Relaxed point defects in Ag2In2GeS6 (Cc)

Each is one defect in a periodic cell, named by the atoms that it adds and removes. Nearby atoms may have rearranged, and its site needn't be the most stable one. Unless it was free, the lattice is the bulk crystal's, which may come from another functional.

One S vacancy (Ag12Ge6In12S35, charge +2), loosely relaxed in r2SCAN:
65
Lattice="4.1211 0 -11.6035 -12.3392 0 -0.0079 -6.1696 10.8844 -0.0039" pbc="T T T"
Ag -1.998 4.376 -11.573
In -4.06 0.566 -11.545
S -6.118 8.98 -11.058
S -6.027 1.936 -10.962
S 0.23 5.545 -10.946
S -3.845 5.673 -10.283
S -10.005 9.271 -10.33
S 2.285 2.026 -10.233
Ag -12.518 8.886 -10.16
Ag -6.34 5.136 -9.784
Ag -0.228 1.777 -9.65
Ge -5.897 1.668 -8.766
Ge -11.965 5.4 -8.766
Ge -5.902 9.02 -8.811
S -3.758 1.652 -8.254
S -3.766 9.138 -8.341
S -13.281 10.784 -8.268
S -7 7.23 -8.153
In -9.191 2.996 -8.1
S -9.88 5.43 -8.123
In -3.121 6.72 -8.146
S -12.994 7.309 -8.104
In -9.217 10.122 -8.125
S -0.901 3.76 -8.017
S -6.834 10.799 -7.913
S -6.77 3.471 -7.827
Ag -3.474 3.363 -6.429
In -12.395 9.359 -6.444
S -10.195 1.867 -6.118
S -3.84 5.728 -5.996
S -10.037 9.052 -6.027
Ag -4.257 10.225 -5.939
In -6.112 6.772 -5.844
In 0.069 3.195 -5.743
Ag -10.14 6.497 -5.709
S -1.893 1.758 -5.168
S -7.941 5.25 -5.169
S -14.408 9.018 -5.142
S -5.938 8.877 -4.521
S -12.049 5.321 -4.449
Ag -8.433 9.236 -3.993
Ag -9.291 2.11 -3.857
Ag -2.227 5.721 -3.932
Ge -1.771 1.99 -2.972
Ge -7.875 5.512 -2.981
Ge -14.068 9.241 -2.957
S -11.916 9.085 -2.519
S -11.972 2.006 -2.396
S -9.108 7.248 -2.361
In -5.095 7.951 -2.354
S -9.046 0.082 -2.255
S -2.965 3.687 -2.288
S -5.781 5.529 -2.33
In -11.248 4.434 -2.239
S -2.449 0.061 -2.064
S -15.015 7.435 -2.054
S -8.836 3.76 -2.017
In -4.721 0.047 -1.195
S -6.034 9.053 -0.329
Ag -12.596 7.794 -0.173
S -5.979 1.765 -0.068
S -12.151 5.337 -0.118
In -8.112 7.719 -0.105
Ag -12.372 0.723 -0.036
In -14.317 4.098 -0.026

One S vacancy (Ag12Ge6In12S35, charge -2), relaxed in r2SCAN:
65
Lattice="4.1211 0 -11.6035 -12.3392 0 -0.0079 -6.1696 10.8844 -0.0039" pbc="T T T"
Ag -2.066 4.239 -11.59
In -3.996 7.81 -11.578
In -4.013 0.416 -11.534
Ag -7.812 0.805 -11.383
S 0.2 5.462 -11.007
S -6.016 9.109 -10.988
S -5.638 2.032 -10.648
S -9.999 9.162 -10.364
S 2.359 1.946 -10.318
S -3.838 5.643 -10.32
Ag -6.359 4.996 -10.069
Ag -0.189 1.497 -9.87
Ag -12.476 9.099 -9.721
Ge -12.089 5.339 -8.808
Ge -5.844 9.012 -8.774
Ge -5.41 1.971 -8.292
S -3.675 9.005 -8.279
S -0.967 3.583 -8.171
S -6.894 7.174 -8.171
In -9.207 2.871 -8.13
S -10.015 5.303 -8.137
In -3.102 6.575 -8.12
In -9.373 10.694 -8.111
S -6.9 0.198 -8.021
S -13.03 7.174 -7.999
S -6.967 3.736 -7.95
S -6.659 10.805 -7.862
S -10.13 1.874 -6.022
Ag -4.245 2.893 -6.028
S -3.939 5.472 -6.04
S -10.11 9.025 -6.01
In 0.034 3.097 -5.924
In -6.12 6.73 -5.858
Ag -4.223 10.206 -5.91
Ag -10.29 6.553 -5.764
In -12.228 10.265 -5.833
S -1.947 1.762 -5.211
S -14.305 9.038 -5.181
S -8.039 5.327 -5.135
S -5.905 1.557 -4.494
S -12.12 5.173 -4.528
S -5.948 8.827 -4.481
Ag -8.424 2.062 -4.103
Ag -2.3 5.688 -4.079
Ag -8.524 9.266 -4.093
Ge -1.794 1.885 -2.998
Ge -14.147 9.194 -2.987
Ge -7.95 5.548 -2.945
S -12.021 1.813 -2.351
In -11.313 4.223 -2.369
S -12.02 9.115 -2.416
S -9.077 0.081 -2.267
In -5.142 0.65 -2.307
S -2.91 3.657 -2.316
S -5.837 5.512 -2.329
S -9.081 7.299 -2.258
In -5.158 7.946 -2.271
S -15.079 7.356 -2.152
S -2.722 0.074 -2.136
S -8.891 3.709 -2.121
S -12.176 5.341 -0.318
S -5.962 1.715 -0.221
S -5.965 9.062 -0.199
Ag -12.402 7.868 -0.065
In -14.307 4.064 -0.018

One S vacancy (Ag12Ge6In12S35, charge -1, atomic moments summing to 0.6 μB), relaxed in r2SCAN:
65
Lattice="4.1211 0 -11.6035 -12.3392 0 -0.0079 -6.1696 10.8844 -0.0039" pbc="T T T"
Ag -2.058 4.266 -11.598
In -4.007 7.813 -11.597
Ag -8.245 7.885 -11.603
Ag -7.859 0.819 -11.435
S 0.21 5.473 -11.001
S -6.009 9.141 -10.984
S -5.654 1.999 -10.673
S 2.386 1.967 -10.284
S -3.83 5.667 -10.315
S -10.005 9.234 -10.312
Ag -6.344 4.979 -10
Ag -0.161 1.531 -9.87
Ag -12.543 9.036 -9.773
Ge -12.062 5.322 -8.81
Ge -5.899 8.984 -8.775
Ge -5.389 1.783 -8.367
S -0.936 3.575 -8.168
S -6.959 7.163 -8.162
S -3.755 9.026 -8.207
S -6.961 0.127 -8.057
In -9.121 2.887 -8.106
S -9.972 5.309 -8.142
In -3.088 6.598 -8.116
In -9.388 10.502 -8.11
S -13.002 7.158 -7.981
S -6.797 3.619 -7.878
S -6.821 10.791 -7.907
S -3.929 5.453 -6.057
S -10.124 1.876 -6.033
Ag -4.23 2.857 -6.009
S -10.127 9.111 -6.032
In 0.06 3.135 -5.905
In -6.099 6.717 -5.862
Ag -10.286 6.598 -5.821
Ag -4.196 10.23 -5.849
In -12.305 10.291 -5.832
S -1.925 1.784 -5.22
S -14.3 8.984 -5.166
S -8.061 5.367 -5.15
S -5.936 1.562 -4.504
S -12.109 5.222 -4.526
S -5.934 8.824 -4.495
Ag -8.453 2.076 -4.096
Ag -2.307 5.682 -4.076
Ag -8.484 9.265 -4.106
Ge -1.789 1.905 -3.004
Ge -7.955 5.555 -2.955
Ge -14.147 9.175 -2.972
S -12.016 1.855 -2.361
In -11.316 4.277 -2.356
S -12.028 9.123 -2.376
S -9.099 0.067 -2.29
In -5.133 0.66 -2.323
S -2.912 3.666 -2.309
S -5.841 5.514 -2.346
S -9.086 7.316 -2.279
In -5.156 7.946 -2.279
S -2.716 0.082 -2.162
S -8.899 3.722 -2.122
S -15.078 7.351 -2.123
S -12.158 5.348 -0.265
S -5.949 1.731 -0.233
S -5.979 9.073 -0.215
In -8.118 0.454 -0.006
In -14.298 4.069 -0.014

One Ag vacancy (Ag11Ge6In12S36, charge -1), relaxed in r2SCAN:
65
Lattice="4.1211 0 -11.6035 -12.3392 0 -0.0079 -6.1696 10.8844 -0.0039" pbc="T T T"
In -10.179 4.066 -11.595
Ag -8.237 7.922 -11.602
S -6.003 1.888 -10.998
S 0.203 5.498 -10.977
S -5.954 9.078 -10.993
S 2.318 1.995 -10.254
S -3.849 5.604 -10.274
S -10.03 9.283 -10.297
Ag -6.393 5.156 -9.882
Ag -12.597 8.835 -9.947
Ag -0.179 1.623 -9.845
Ge -5.883 1.71 -8.827
Ge -12.046 5.351 -8.785
Ge -5.869 8.954 -8.797
S -3.779 1.747 -8.139
In -9.256 2.957 -8.125
S -0.885 3.624 -8.075
S -9.946 5.396 -8.132
In -3.056 6.561 -8.104
S -7.018 7.198 -8.12
S -3.772 8.984 -8.133
In -9.242 10.215 -8.119
S -13.176 10.824 -8.138
S -12.988 7.178 -7.954
S -6.828 3.506 -7.911
S -6.818 10.773 -7.949
S -10.104 1.902 -6.016
S -3.926 5.509 -6.015
S -10.091 9.172 -6.016
Ag -4.106 2.973 -5.782
In 0.085 3.16 -5.793
Ag -10.286 6.639 -5.792
In -6.079 6.773 -5.831
Ag -4.124 10.241 -5.781
In -12.251 10.435 -5.849
S -8.042 5.388 -5.193
S -14.196 9.031 -5.191
S -1.858 1.761 -5.147
S -5.909 1.632 -4.464
S -12.069 5.28 -4.48
S -5.89 8.843 -4.458
Ag -8.451 2.051 -4.054
Ag -2.267 5.664 -4.058
Ag -8.424 9.322 -4.057
Ge -7.925 5.531 -2.994
Ge -14.087 9.183 -2.992
Ge -1.711 1.912 -2.936
S -5.804 5.439 -2.406
S -11.977 9.144 -2.365
S -9.078 0.04 -2.323
In -5.093 0.683 -2.29
S -11.958 1.903 -2.329
S -2.889 3.664 -2.287
In -11.309 4.304 -2.297
S -9.06 7.289 -2.317
In -5.123 7.872 -2.259
S -2.685 0.097 -2.106
S -8.88 3.737 -2.12
S -15.02 7.356 -2.143
S -5.998 9.013 -0.272
S -5.984 1.724 -0.206
S -12.173 5.387 -0.22
In -8.183 0.521 -0.02
Ag -6.159 4.271 -0.003
In -8.083 7.719 -0.03

One Ge vacancy (Ag12Ge5In12S36, charge -4), loosely relaxed in r2SCAN:
65
Lattice="4.1211 0 -11.6035 -12.3392 0 -0.0079 -6.1696 10.8844 -0.0039" pbc="T T T"
Ag -1.946 4.304 -11.569
In -4.041 7.701 -11.561
Ag -8.29 7.924 -11.569
In -10.062 4.071 -11.506
Ag -8.061 0.506 -11.364
S -6.101 2.043 -11.406
S 0.316 5.514 -10.974
S -5.969 9.127 -10.953
In -4.07 0.895 -10.859
S -3.811 5.589 -10.266
S 2.422 1.946 -10.204
S -9.988 9.309 -10.204
Ag -6.112 4.128 -10.065
Ag -0.125 1.688 -9.786
Ag -12.546 9.115 -9.759
Ge -11.926 5.375 -8.766
Ge -5.844 8.993 -8.742
S -3.608 1.664 -8.46
S -7.168 0.203 -8.155
S -3.726 8.953 -8.163
S -0.912 3.703 -8.143
S -9.887 5.193 -8.121
In -3.004 6.529 -8.092
S -7.119 7.341 -8.103
In -8.596 2.366 -8.035
S -12.95 7.212 -7.985
In -9.143 10.25 -8.015
S -6.692 10.833 -7.877
S -6.824 3.966 -7.704
Ag -4.861 2.876 -6.579
S -10.078 1.837 -5.985
S -3.933 5.49 -6.038
Ag -10.269 6.653 -5.979
S -10.2 9.211 -6.008
In -12.393 10.54 -5.99
In 0.105 3.113 -5.913
In -6.122 6.701 -5.919
Ag -4.102 10.203 -5.735
S -2.06 1.998 -5.281
S -8.091 5.429 -5.134
S -14.196 9.019 -5.139
S -12.033 5.207 -4.514
S -5.948 8.825 -4.504
S -5.989 1.623 -4.445
Ag -2.228 5.675 -4.124
Ag -8.481 9.342 -4.1
Ag -8.557 1.89 -3.867
Ge -1.847 1.985 -3.086
Ge -7.957 5.601 -2.962
Ge -14.127 9.225 -2.927
S -12.071 1.817 -2.527
In -5.263 0.636 -2.259
In -11.326 4.195 -2.311
S -5.838 5.532 -2.34
S -9.061 7.378 -2.267
In -5.115 7.945 -2.316
S -11.993 9.079 -2.346
S -2.787 0.165 -2.216
S -2.853 3.741 -2.214
S -15.059 7.334 -2.183
S -9.015 0.019 -2.082
S -8.872 3.799 -2.082
S -12.08 5.365 -0.235
S -5.989 8.92 -0.194
S -5.925 1.765 -0.145

One Ge vacancy (Ag12Ge5In12S36, charge -3, atomic moments summing to 0.7 μB), loosely relaxed in r2SCAN:
65
Lattice="4.1211 0 -11.6035 -12.3392 0 -0.0079 -6.1696 10.8844 -0.0039" pbc="T T T"
Ag -1.943 4.341 -11.571
In -4.038 7.694 -11.587
In -10.076 4.084 -11.522
Ag -8.295 7.972 -11.548
Ag -8.106 0.536 -11.448
S -6.118 2.045 -11.284
S 0.319 5.527 -10.963
S -5.959 9.117 -10.955
In -4.027 0.909 -10.818
S -3.834 5.588 -10.27
S 2.393 1.934 -10.25
Ag -6.298 4.243 -10.16
S -10.007 9.325 -10.183
Ag -0.149 1.67 -9.791
Ag -12.573 9.11 -9.719
Ge -11.922 5.366 -8.758
Ge -5.831 8.966 -8.746
S -3.587 1.651 -8.418
S -0.911 3.69 -8.156
S -7.163 0.189 -8.124
In -8.693 2.268 -8.053
S -9.874 5.149 -8.129
In -3.008 6.528 -8.09
S -7.084 7.298 -8.091
S -3.724 8.952 -8.133
S -12.95 7.194 -7.957
In -9.142 10.218 -7.977
S -6.822 3.849 -7.855
S -6.691 10.807 -7.89
Ag -4.877 2.858 -6.634
S -10.09 1.839 -5.976
S -3.942 5.478 -6.037
Ag -10.238 6.623 -5.981
S -10.217 9.193 -5.985
In 0.088 3.118 -5.925
In -6.068 6.793 -5.881
In -12.409 10.529 -5.944
Ag -4.105 10.207 -5.724
S -2.008 1.922 -5.27
S -8.024 5.421 -5.193
S -14.215 9.019 -5.101
S -5.957 1.648 -4.452
S -12.039 5.222 -4.545
S -5.947 8.872 -4.458
Ag -2.238 5.7 -4.12
Ag -8.505 9.374 -4.083
Ag -8.51 1.873 -3.901
Ge -1.828 1.966 -3.075
Ge -7.93 5.572 -3.003
Ge -14.134 9.256 -2.891
S -12.054 1.843 -2.472
In -11.303 4.23 -2.369
In -5.244 0.661 -2.26
S -5.823 5.527 -2.346
S -9.041 7.346 -2.305
In -5.098 7.949 -2.29
S -11.996 9.109 -2.325
S -2.776 0.17 -2.166
S -2.822 3.741 -2.235
S -15.039 7.35 -2.154
S -9.023 0.068 -2.069
S -8.862 3.777 -2.127
S -12.082 5.384 -0.279
S -5.936 1.794 -0.152
S -5.988 8.926 -0.182

One In vacancy (Ag12Ge6In11S36, charge -3), loosely relaxed in r2SCAN:
65
Lattice="4.1211 0 -11.6035 -12.3392 0 -0.0079 -6.1696 10.8844 -0.0039" pbc="T T T"
Ag -8.294 8.096 -11.562
Ag -8.106 0.779 -11.441
S -5.848 1.734 -11.04
S 0.267 5.564 -10.96
S -5.944 9.085 -10.984
S -3.763 5.602 -10.332
S 2.298 2.042 -10.242
Ag -0.266 1.548 -9.991
Ag -6.277 4.993 -10.046
S -10.09 8.782 -10.011
Ag -12.576 8.997 -9.885
Ge -5.84 1.673 -8.922
Ge -12.024 5.346 -8.774
Ge -5.868 8.936 -8.781
In -9.271 10.143 -8.255
In -9.156 2.945 -8.078
S -0.841 3.573 -8.132
S -9.937 5.344 -8.064
In -3.071 6.552 -8.133
S -6.926 7.117 -8.142
S -3.758 8.983 -8.139
S -7.061 0.014 -8.046
S -3.806 1.667 -8.036
S -6.756 3.52 -7.968
S -6.835 10.752 -7.973
S -13.004 7.137 -7.919
S -10.089 1.895 -6.01
S -3.924 5.489 -6.027
S -10.065 9.203 -5.976
Ag -4.264 2.948 -5.787
In 0.095 3.15 -5.847
Ag -10.291 6.703 -5.777
In -6.066 6.783 -5.812
Ag -3.996 10.223 -5.754
In -12.212 10.435 -5.806
S -1.886 1.816 -5.178
S -8.022 5.399 -5.174
S -14.091 8.933 -5.198
S -5.964 8.941 -4.569
S -12.026 5.233 -4.48
S -5.998 1.622 -4.4
Ag -2.218 5.691 -4.138
Ag -8.473 9.313 -4.006
Ag -8.55 1.811 -3.853
Ge -1.789 1.947 -2.976
Ge -7.894 5.576 -2.975
Ge -14.148 9.175 -2.982
S -5.81 5.792 -2.351
S -15.639 10.662 -2.445
S -12.026 1.897 -2.337
S -2.9 3.72 -2.297
In -11.23 4.285 -2.285
S -9.159 7.271 -2.312
In -4.936 8.399 -2.324
S -12.05 9.241 -2.318
S -15.018 7.284 -2.194
S -2.772 0.153 -2.146
In -5.243 0.795 -2.113
S -8.808 3.735 -2.106
S -12.14 5.428 -0.268
Ag -5.911 4.219 -0.233
S -6.055 9.101 -0.207
S -6.136 1.77 -0.126
In -8.116 7.704 -0.063
In -14.273 4.131 -0.017

One In vacancy (Ag12Ge6In11S36, charge -2, atomic moments summing to 0.7 μB), relaxed in r2SCAN:
65
Lattice="4.1211 0 -11.6035 -12.3392 0 -0.0079 -6.1696 10.8844 -0.0039" pbc="T T T"
Ag -8.364 8.026 -11.55
Ag -8.115 0.794 -11.443
S -5.763 1.547 -11.062
S 0.288 5.617 -10.961
S -5.974 9.08 -10.978
S 2.314 2.058 -10.269
S -3.769 5.627 -10.349
S -10.107 8.992 -10.124
Ag -6.29 5.119 -10.007
Ag -0.247 1.502 -9.92
Ag -12.595 8.811 -9.835
Ge -5.821 1.605 -8.922
Ge -12.013 5.329 -8.78
Ge -5.859 8.933 -8.779
S -0.835 3.563 -8.154
In -9.251 10.141 -8.16
In -9.164 2.958 -8.107
S -6.745 3.486 -8.071
S -9.914 5.375 -8.113
In -3.087 6.541 -8.137
S -6.952 7.141 -8.116
S -3.756 8.971 -8.128
S -13.237 10.848 -8.077
S -3.803 1.652 -8.008
S -6.824 10.745 -7.953
S -13.007 7.105 -7.901
S -10.081 1.898 -6.041
S -3.938 5.48 -6.036
S -10.079 9.148 -5.985
In 0.097 3.139 -5.86
Ag -4.245 2.946 -5.758
Ag -10.284 6.633 -5.772
In -6.071 6.772 -5.784
In -12.219 10.433 -5.823
Ag -3.974 10.217 -5.732
S -1.882 1.811 -5.166
S -8.024 5.368 -5.175
S -14.077 8.916 -5.187
S -5.958 8.943 -4.577
S -12.057 5.227 -4.491
S -5.989 1.602 -4.393
Ag -2.265 5.698 -4.114
Ag -8.453 9.299 -4.005
Ag -8.545 1.869 -3.902
Ge -1.787 1.946 -2.963
Ge -7.91 5.582 -2.976
Ge -14.163 9.203 -2.977
S -15.666 10.702 -2.497
S -5.821 5.812 -2.362
S -12.025 1.918 -2.314
S -2.91 3.725 -2.307
In -11.227 4.307 -2.309
S -9.183 7.278 -2.325
In -4.971 8.398 -2.322
S -12.077 9.249 -2.252
S -15.045 7.321 -2.169
S -2.751 0.136 -2.135
In -5.205 0.801 -2.111
S -8.811 3.74 -2.096
S -12.133 5.43 -0.265
Ag -5.93 4.314 -0.228
S -6.05 9.104 -0.174
S -6.007 1.872 -0.124
In -8.128 7.733 -0.084
In -14.281 4.147 -0.037

One interstitial S atom (Ag12Ge6In12S37, charge -2), loosely relaxed in r2SCAN:
67
Lattice="4.1211 0 -11.6035 -12.3392 0 -0.0079 -6.1696 10.8844 -0.0039" pbc="T T T"
In -10.167 4.178 -11.555
Ag -2.054 4.201 -11.605
In -3.96 0.637 -11.441
S 0.196 5.577 -11.008
S -5.916 9.288 -11.022
S -6.378 0.377 -10.578
Ag -6.035 4.721 -10.494
S -3.719 5.92 -10.416
S -9.806 9.196 -10.32
S 2.212 2.103 -10.193
S -4.247 2.778 -10.199
Ag -12.503 8.816 -9.967
Ag -0.288 1.703 -9.767
Ge -5.864 1.731 -8.852
Ge -12.044 5.403 -8.814
Ge -5.869 9.08 -8.819
S -6.767 3.734 -8.235
S -9.964 5.252 -8.161
In -3.014 6.727 -8.199
S -7.162 7.384 -8.19
S -1.038 3.76 -8.127
S -3.797 9.106 -8.108
In -9.034 2.735 -7.976
S -12.932 7.3 -8.022
In -9.147 9.778 -8.019
S -6.869 10.853 -7.934
S -7.597 0.545 -7.666
S -4.26 1.07 -7.398
S -3.951 5.603 -6.162
In -6.136 6.82 -5.985
S -10.238 2.006 -5.896
In -0.015 3.269 -5.901
S -10.176 8.915 -5.918
In -12.152 10.661 -5.905
Ag -10.22 6.427 -5.827
Ag -3.968 10.341 -5.75
Ag -4.214 3.155 -5.643
S -1.929 1.876 -5.192
S -7.944 5.285 -5.237
S -14.092 9.125 -5.163
S -5.868 8.869 -4.593
S -12.158 5.338 -4.522
S -5.902 1.724 -4.293
Ag -2.354 5.823 -4.195
Ag -8.384 9.283 -4.18
Ag -8.465 2.017 -4.016
Ge -1.708 1.969 -3.004
Ge -7.91 5.532 -3.037
Ge -14.03 9.234 -2.969
S -11.93 1.909 -2.4
In -11.319 4.353 -2.408
S -5.807 5.457 -2.399
S -9.096 7.293 -2.438
In -5.109 7.872 -2.433
S -11.91 9.075 -2.39
In -5.011 0.593 -2.29
S -2.807 3.726 -2.277
S -8.942 0.104 -2.21
S -2.578 0.085 -2.224
S -15.022 7.39 -2.188
S -8.91 3.774 -2.14
S -6.008 9.053 -0.505
S -5.769 1.702 -0.285
S -12.119 5.39 -0.295
In -8.137 7.915 -0.194
Ag -12.616 0.947 -0.099
Ag -12.206 7.902 -0.009

One interstitial S atom (Ag12Ge6In12S37, charge -1, atomic moments summing to 0.7 μB), loosely relaxed in r2SCAN:
67
Lattice="4.1211 0 -11.6035 -12.3392 0 -0.0079 -6.1696 10.8844 -0.0039" pbc="T T T"
In -10.196 4.171 -11.603
Ag -8.09 7.929 -11.605
In -3.849 0.518 -11.535
Ag -2.171 4.167 -11.5
S 0.148 5.526 -11.017
S -5.901 9.24 -11.004
S -6.337 0.422 -10.669
S -4.597 2.737 -10.562
Ag -6.223 4.897 -10.335
S -3.779 5.83 -10.304
S -9.842 9.17 -10.298
S 2.232 2.104 -10.217
Ag -12.559 8.835 -10.069
Ag -0.257 1.734 -9.735
Ge -5.901 1.7 -8.843
Ge -12.041 5.405 -8.822
Ge -5.851 9.07 -8.801
S -6.753 3.697 -8.167
S -9.961 5.265 -8.161
S -1.036 3.773 -8.11
In -2.983 6.713 -8.125
S -12.907 7.324 -8.055
S -7.167 7.405 -8.138
S -3.788 9.085 -8.074
In -9.057 2.755 -8.004
In -9.106 9.799 -8.017
S -6.836 10.863 -7.937
S -7.555 0.468 -7.739
S -4.183 1.162 -7.514
S -3.939 5.623 -6.097
S -10.205 1.974 -5.929
In 0.02 3.254 -5.892
In -6.111 6.867 -5.933
S -10.159 8.972 -5.925
In -12.119 10.673 -5.929
Ag -10.225 6.471 -5.823
Ag -3.976 10.313 -5.696
Ag -4.162 3.168 -5.648
S -1.906 1.852 -5.21
S -7.939 5.339 -5.241
S -14.063 9.126 -5.187
S -12.135 5.332 -4.529
S -5.863 8.899 -4.518
S -5.874 1.733 -4.329
Ag -8.437 2.025 -4.054
Ag -2.323 5.77 -4.127
Ag -8.4 9.292 -4.141
Ge -1.704 1.963 -3.022
Ge -7.893 5.546 -3.042
Ge -14.007 9.228 -2.999
S -11.924 1.918 -2.424
In -11.294 4.362 -2.405
S -9.093 7.287 -2.403
In -5.083 7.865 -2.383
S -11.899 9.108 -2.369
In -4.988 0.624 -2.312
S -2.848 3.701 -2.308
S -5.812 5.462 -2.336
S -8.933 0.097 -2.243
S -2.563 0.096 -2.192
S -8.89 3.771 -2.192
S -14.994 7.401 -2.169
S -6.031 9.017 -0.426
S -5.753 1.704 -0.256
S -12.169 5.416 -0.331
Ag -12.627 0.938 -0.141
In -8.147 7.811 -0.143

One interstitial Ag atom (Ag13Ge6In12S36, charge +1), loosely relaxed in r2SCAN:
67
Lattice="4.1211 0 -11.6035 -12.3392 0 -0.0079 -6.1696 10.8844 -0.0039" pbc="T T T"
Ag -1.903 4.237 -11.586
Ag -8.187 7.871 -11.586
Ag -4.735 3.777 -11.445
S 0.236 5.545 -10.966
S -5.974 9.163 -10.977
S -5.974 1.684 -10.942
S 2.308 2.01 -10.267
S -3.771 5.739 -10.258
S -9.988 9.171 -10.227
Ag -0.223 1.586 -9.833
Ag -6.414 5.344 -9.761
Ag -12.544 8.819 -9.843
Ge -12.017 5.335 -8.776
Ge -5.843 8.985 -8.782
Ge -5.854 1.661 -8.716
S -3.737 1.718 -8.152
S -9.905 5.355 -8.165
S -3.732 8.988 -8.163
In -9.213 2.933 -8.099
S -0.88 3.602 -8.131
S -7.05 7.269 -8.096
In -9.193 10.173 -8.071
S -13.205 10.814 -8.08
In -3.007 6.585 -7.993
S -6.789 3.51 -7.934
S -12.936 7.152 -7.894
S -6.783 10.785 -7.895
S -10.12 1.874 -6.042
S -3.957 5.499 -5.991
S -10.078 9.129 -5.994
Ag -4.113 2.961 -5.801
In 0.066 3.135 -5.849
Ag -10.294 6.598 -5.817
In -6.082 6.811 -5.822
Ag -4.093 10.219 -5.806
In -12.234 10.368 -5.805
S -1.875 1.745 -5.175
S -8.03 5.412 -5.21
S -14.198 8.988 -5.173
S -12.132 5.273 -4.555
S -5.894 1.603 -4.476
S -5.895 8.897 -4.467
Ag -8.422 1.906 -4.139
Ag -2.307 5.68 -4.039
Ag -8.424 9.323 -4.048
Ge -1.759 1.922 -2.98
Ge -7.92 5.606 -3.024
Ge -14.092 9.156 -2.979
S -11.985 1.902 -2.365
In -11.395 4.352 -2.381
S -9.083 0.024 -2.298
In -5.104 0.671 -2.298
S -8.945 3.739 -2.335
S -2.915 3.671 -2.3
S -5.844 5.527 -2.322
S -9.105 7.309 -2.299
In -5.095 7.949 -2.299
S -11.991 9.138 -2.329
S -2.688 0.108 -2.104
S -15.031 7.349 -2.104
S -5.993 1.707 -0.199
S -12.134 5.349 -0.22
S -5.946 9.025 -0.213
Ag -12.499 0.649 -0.077
In -8.081 0.324 -0.02
In -14.306 4.107 -0.019
In -8.12 7.831 -0.047

One interstitial Ge atom (Ag12Ge7In12S36, charge +4), loosely relaxed in r2SCAN:
67
Lattice="4.1211 0 -11.6035 -12.3392 0 -0.0079 -6.1696 10.8844 -0.0039" pbc="T T T"
S -8.219 5.544 -11.49
Ag -8.268 0.394 -11.424
S -6.033 1.689 -11.009
S 0.602 5.658 -10.977
S -5.827 9.264 -10.93
S -3.908 5.595 -10.254
S 2.278 1.78 -10.206
Ge -9.783 6.593 -10.241
S -10.058 8.823 -10.032
Ag -0.279 1.428 -9.87
Ag -6.359 5.261 -9.688
Ag -13.325 8.856 -9.724
Ge -5.741 1.666 -8.822
Ge -12.075 5.351 -8.761
Ge -5.797 8.95 -8.747
S -3.635 1.487 -8.286
S -0.8 3.539 -8.221
S -9.874 5.519 -8.234
S -7.101 0.041 -8.075
In -8.88 2.184 -8.066
In -3.096 6.491 -8.056
S -7.058 7.254 -8.084
S -3.724 8.926 -8.05
S -6.746 3.45 -7.954
S -13.019 7.127 -7.886
In -9.083 9.957 -7.875
S -6.744 10.748 -7.856
S -10.085 1.813 -5.964
Ag -3.96 2.818 -5.962
S -3.95 5.375 -6.03
In 0.149 3.166 -5.912
Ag -10.203 6.63 -5.751
In -6.073 6.677 -5.831
S -10.143 9.139 -5.84
In -12.287 10.425 -5.759
Ag -4.191 10.165 -5.678
S -1.707 1.713 -5.178
S -8.038 5.284 -5.212
S -14.205 8.965 -5.235
S -5.892 1.721 -4.571
S -12.143 5.337 -4.645
S -5.949 8.753 -4.458
Ag -8.396 2.014 -4.067
Ag -2.342 5.634 -4.069
Ag -8.405 9.237 -3.929
Ge -14.116 9.16 -3.054
Ge -1.783 1.999 -3.008
Ge -7.917 5.472 -3.02
In -11.131 4.652 -2.51
S -15.418 10.86 -2.467
In -4.989 0.872 -2.433
S -11.999 9.311 -2.416
S -3.125 3.622 -2.297
S -9.322 7.085 -2.342
In -5.045 7.826 -2.332
S -5.87 5.441 -2.237
S -2.632 0.137 -2.137
S -8.89 3.667 -2.125
S -14.961 7.321 -2.137
S -12.227 2.397 -1.873
In -8.165 0.651 -0.367
S -6.131 8.873 -0.359
S -5.949 1.719 -0.254
In -14.056 3.645 -0.227
Ag -6.742 4.068 -0.135
In -8.267 7.611 -0.097
Ag -12.388 9.269 -0.007

One interstitial Ge atom (Ag12Ge7In12S36, charge +2), loosely relaxed in r2SCAN:
67
Lattice="4.1211 0 -11.6035 -12.3392 0 -0.0079 -6.1696 10.8844 -0.0039" pbc="T T T"
Ag -8.369 7.876 -11.595
S -5.948 1.885 -11.049
S 0.277 5.479 -11.008
S -6.085 8.978 -10.914
S 2.294 1.86 -10.304
S -3.782 5.609 -10.346
S -10.079 9.309 -10.254
Ag -6.273 5.026 -10.115
Ag -12.589 8.884 -9.928
Ag -0.232 1.443 -9.787
Ge -5.815 1.799 -8.858
Ge -11.972 5.292 -8.83
Ge -5.911 8.875 -8.72
S -9.793 5.104 -8.315
S -3.727 1.866 -8.195
S -7.127 0.137 -8.134
In -9.05 2.489 -8.121
S -0.772 3.555 -8.12
In -3.032 6.523 -8.144
S -3.783 8.937 -8.137
In -9.332 10.33 -8.111
S -6.806 3.578 -8.02
S -12.901 7.154 -8.026
S -6.77 6.942 -7.933
S -6.877 10.651 -7.84
Ge -9.035 6.762 -6.739
S -10.053 1.777 -5.975
S -3.639 5.409 -5.996
S -10.279 9.514 -5.933
Ag -4.035 2.882 -5.767
In 0.157 3.096 -5.834
Ag -4.125 10.118 -5.781
In -12.412 10.821 -5.791
Ag -11.75 7.416 -5.722
In -5.737 6.578 -5.533
S -7.858 5.191 -5.253
S -1.793 1.701 -5.187
S -14.082 9.056 -5.191
S -11.988 5.209 -4.506
S -5.901 8.819 -4.468
S -5.92 1.885 -4.336
Ag -8.434 9.341 -4.137
Ag -8.503 2.055 -3.969
Ag -2.13 5.555 -3.897
Ge -1.715 1.885 -2.988
Ge -7.941 5.572 -3.003
Ge -14.047 9.193 -2.977
S -5.78 5.568 -2.518
S -11.937 1.9 -2.395
S -9.106 7.325 -2.415
S -9.112 0.019 -2.334
In -5.05 0.74 -2.265
S -2.925 3.595 -2.289
In -11.255 4.322 -2.288
S -11.963 9.201 -2.296
In -5.064 8.013 -2.242
S -2.655 0.07 -2.124
S -8.83 3.785 -2.07
S -14.995 7.367 -2.142
S -5.952 1.752 -0.174
S -12.187 5.36 -0.243
S -6.047 9.009 -0.209
In -8.103 0.496 -0.081
Ag -12.314 0.667 -0.051
Ag -6.077 4.306 -0.09
In -8.196 7.723 -0.064
In -14.273 3.994 -0.015
